Relaxed structures: Fm-3m CaO(100) on P-3m1 MgAl2C2(0001)

5 cells of CaO(100) on 6 of MgAl2C2(0001), with [011] along [11-20]; the film is strained by +3.2% and −0.7% in the plane and −0.4% along its normal. The learned potential PET-MAD placed the film on the substrate, for up to three pairs of terminations. DFT then relaxed up to 6 Å on each side of the interface, with the rest of the substrate held and the rest of the film rigid, and the same atoms of each slab alone.

The interface (48 Al, 48 C, 40 Ca, 24 Mg and 40 O atoms), relaxed in r2SCAN+rVV10:
200
Lattice="3.3662 0 0 0 17.4914 0 0 0 53.76" pbc="T T F"
Al 1.682 0.975 6.581
Al 3.365 3.891 6.581
Al 1.682 6.806 6.581
Al 3.365 9.721 6.581
Al 1.682 12.636 6.581
Al 3.365 15.551 6.581
C 3.366 1.946 7.012
C 1.683 4.861 7.012
C 3.366 7.776 7.012
C 1.683 10.692 7.012
C 3.366 13.607 7.012
C 1.683 16.522 7.012
Mg 0.001 0.004 8.598
Mg 1.684 2.919 8.598
Mg 0.001 5.834 8.598
Mg 1.684 8.75 8.598
Mg 0.001 11.665 8.598
Mg 1.684 14.58 8.598
C 1.684 0.973 10.154
C 0.001 3.888 10.154
C 1.684 6.803 10.154
C 0.001 9.719 10.154
C 1.684 12.634 10.154
C 0.001 15.549 10.154
Al 3.366 1.945 10.615
Al 1.683 4.86 10.615
Al 3.366 7.775 10.615
Al 1.683 10.69 10.615
Al 3.366 13.605 10.615
Al 1.683 16.521 10.615
Al 1.683 0.972 12.347
Al 0 3.887 12.347
Al 1.683 6.802 12.347
Al 0 9.717 12.347
Al 1.683 12.633 12.347
Al 0 15.548 12.347
C 0 1.944 12.811
C 1.683 4.859 12.811
C 0 7.774 12.811
C 1.683 10.689 12.811
C 0 13.604 12.811
C 1.683 16.52 12.811
Mg 0 0 14.365
Mg 1.683 2.915 14.365
Mg 0 5.83 14.365
Mg 1.683 8.746 14.365
Mg 0 11.661 14.365
Mg 1.683 14.576 14.365
C 1.683 0.972 15.918
C 0 3.887 15.918
C 1.683 6.802 15.918
C 0 9.717 15.918
C 1.683 12.633 15.918
C 0 15.548 15.918
Al 0 1.944 16.383
Al 1.683 4.859 16.383
Al 0 7.774 16.383
Al 1.683 10.689 16.383
Al 0 13.604 16.383
Al 1.683 16.52 16.383
Al 1.683 0.972 18.107
Al 0 3.887 18.107
Al 1.683 6.802 18.107
Al 0 9.717 18.107
Al 1.683 12.633 18.107
Al 0 15.548 18.107
C 0 1.944 18.572
C 1.683 4.859 18.572
C 0 7.774 18.572
C 1.683 10.689 18.572
C 0 13.604 18.572
C 1.683 16.52 18.572
Mg 0 0 20.125
Mg 1.683 2.915 20.125
Mg 0 5.83 20.125
Mg 1.683 8.746 20.125
Mg 0 11.661 20.125
Mg 1.683 14.576 20.125
C 1.683 0.972 21.679
C 0 3.887 21.679
C 1.683 6.802 21.679
C 0 9.717 21.679
C 1.683 12.633 21.679
C 0 15.548 21.679
Al 0 1.944 22.143
Al 1.683 4.859 22.143
Al 0 7.774 22.143
Al 1.683 10.689 22.143
Al 0 13.604 22.143
Al 1.683 16.52 22.143
Al 0 9.716 23.801
Al 1.683 12.663 23.842
Al 0 3.873 23.894
Al 1.683 6.774 23.905
Al 0 15.557 23.874
Al 1.683 0.967 23.993
C 0 7.791 24.318
C 1.683 10.688 24.273
C 0 13.606 24.295
C 0 1.959 24.4
C 1.683 4.847 24.39
C 1.683 16.496 24.385
Mg 1.681 8.762 25.729
Mg 0.001 11.641 25.712
Mg 1.683 14.664 25.892
Mg 1.682 3.038 25.994
Mg 0.004 5.687 26.047
Mg 0.004 17.322 26.158
C 1.683 12.587 27.173
C 0.002 9.778 27.34
C 1.681 6.859 27.461
Al 3.366 13.477 27.631
C 0.006 15.416 27.61
C 1.682 0.826 27.684
C 0.005 3.923 27.748
Al 3.364 7.862 27.661
Al 1.686 10.714 27.659
Al 3.365 1.917 27.898
Al 1.69 5.002 28.322
Al 1.69 16.283 28.328
O 1.696 5.35 30.245
O 1.696 16.103 30.269
Ca 0.018 0.375 30.525
Ca 0.015 3.647 30.546
Ca 0.027 7.3 30.546
Ca 0.022 14.211 30.535
Ca 0.018 10.724 30.575
O 1.705 8.968 30.714
O 1.706 12.514 30.706
O 1.702 2.023 30.775
O 0.019 0.216 32.924
Ca 1.703 5.466 32.927
O 0.021 7.171 32.886
Ca 1.703 12.49 32.942
O 0.02 14.318 32.892
Ca 1.702 16.018 32.915
Ca 1.702 2.001 32.976
O 0.019 3.79 32.953
Ca 1.704 9.001 32.951
O 0.02 10.738 32.961
Ca 0.02 0.249 35.31
O 1.703 1.998 35.31
Ca 0.02 3.748 35.31
O 1.703 5.497 35.31
Ca 0.02 7.246 35.31
O 1.703 8.995 35.31
Ca 0.02 10.744 35.31
O 1.703 12.493 35.31
Ca 0.02 14.242 35.31
O 1.703 15.992 35.31
O 0.02 0.249 37.697
Ca 1.703 1.998 37.697
O 0.02 3.748 37.697
Ca 1.703 5.497 37.697
O 0.02 7.246 37.697
Ca 1.703 8.995 37.697
O 0.02 10.744 37.697
Ca 1.703 12.493 37.697
O 0.02 14.242 37.697
Ca 1.703 15.992 37.697
Ca 0.02 0.249 40.083
O 1.703 1.998 40.083
Ca 0.02 3.748 40.083
O 1.703 5.497 40.083
Ca 0.02 7.246 40.083
O 1.703 8.995 40.083
Ca 0.02 10.744 40.083
O 1.703 12.493 40.083
Ca 0.02 14.242 40.083
O 1.703 15.992 40.083
O 0.02 0.249 42.47
Ca 1.703 1.998 42.47
O 0.02 3.748 42.47
Ca 1.703 5.497 42.47
O 0.02 7.246 42.47
Ca 1.703 8.995 42.47
O 0.02 10.744 42.47
Ca 1.703 12.493 42.47
O 0.02 14.242 42.47
Ca 1.703 15.992 42.47
Ca 0.021 0.249 44.848
O 1.701 1.998 44.84
Ca 0.021 3.747 44.848
O 1.701 5.496 44.84
Ca 0.021 7.245 44.848
O 1.701 8.994 44.84
Ca 0.021 10.744 44.848
O 1.701 12.492 44.84
Ca 0.021 14.242 44.848
O 1.701 15.991 44.84
O 0.019 0.246 47.167
Ca 1.704 1.996 47.194
O 0.019 3.744 47.167
Ca 1.704 5.494 47.194
O 0.019 7.242 47.167
Ca 1.704 8.992 47.194
O 0.019 10.741 47.167
Ca 1.704 12.491 47.194
O 0.019 14.239 47.167
Ca 1.704 15.989 47.194

The strained slab of Fm-3m CaO(100) alone (40 Ca and 40 O atoms), relaxed in r2SCAN+rVV10:
80
Lattice="3.3662 0 0 0 17.4914 0 0 0 30.24" pbc="T T F"
Ca 0.023 0.239 6.826
O 1.705 1.987 6.845
Ca 0.023 3.737 6.826
O 1.705 5.486 6.845
Ca 0.023 7.235 6.826
O 1.705 8.984 6.845
Ca 0.023 10.733 6.826
O 1.705 12.482 6.845
Ca 0.023 14.232 6.826
O 1.705 15.981 6.845
O 0.022 0.239 9.158
Ca 1.706 1.988 9.167
O 0.022 3.737 9.158
Ca 1.706 5.486 9.167
O 0.022 7.236 9.158
Ca 1.706 8.985 9.167
O 0.022 10.734 9.158
Ca 1.706 12.483 9.167
O 0.022 14.232 9.158
Ca 1.706 15.981 9.167
Ca 0.023 0.24 11.54
O 1.706 1.989 11.54
Ca 0.023 3.738 11.54
O 1.706 5.487 11.54
Ca 0.023 7.236 11.54
O 1.706 8.985 11.54
Ca 0.023 10.734 11.54
O 1.706 12.483 11.54
Ca 0.023 14.233 11.54
O 1.706 15.982 11.54
O 0.023 0.24 13.927
Ca 1.706 1.989 13.927
O 0.023 3.738 13.927
Ca 1.706 5.487 13.927
O 0.023 7.236 13.927
Ca 1.706 8.985 13.927
O 0.023 10.734 13.927
Ca 1.706 12.483 13.927
O 0.023 14.233 13.927
Ca 1.706 15.982 13.927
Ca 0.023 0.24 16.314
O 1.706 1.989 16.314
Ca 0.023 3.738 16.314
O 1.706 5.487 16.314
Ca 0.023 7.236 16.314
O 1.706 8.985 16.314
Ca 0.023 10.734 16.314
O 1.706 12.483 16.314
Ca 0.023 14.233 16.314
O 1.706 15.982 16.314
O 0.023 0.24 18.701
Ca 1.706 1.989 18.701
O 0.023 3.738 18.701
Ca 1.706 5.487 18.701
O 0.023 7.236 18.701
Ca 1.706 8.985 18.701
O 0.023 10.734 18.701
Ca 1.706 12.483 18.701
O 0.023 14.233 18.701
Ca 1.706 15.982 18.701
Ca 0.024 0.239 21.079
O 1.704 1.988 21.071
Ca 0.024 3.737 21.079
O 1.704 5.486 21.071
Ca 0.024 7.236 21.079
O 1.704 8.984 21.071
Ca 0.024 10.734 21.079
O 1.704 12.483 21.071
Ca 0.024 14.232 21.079
O 1.704 15.981 21.071
O 0.022 0.236 23.398
Ca 1.707 1.986 23.425
O 0.022 3.734 23.398
Ca 1.707 5.484 23.425
O 0.022 7.233 23.398
Ca 1.707 8.983 23.425
O 0.022 10.731 23.398
Ca 1.707 12.481 23.425
O 0.022 14.229 23.398
Ca 1.707 15.979 23.425
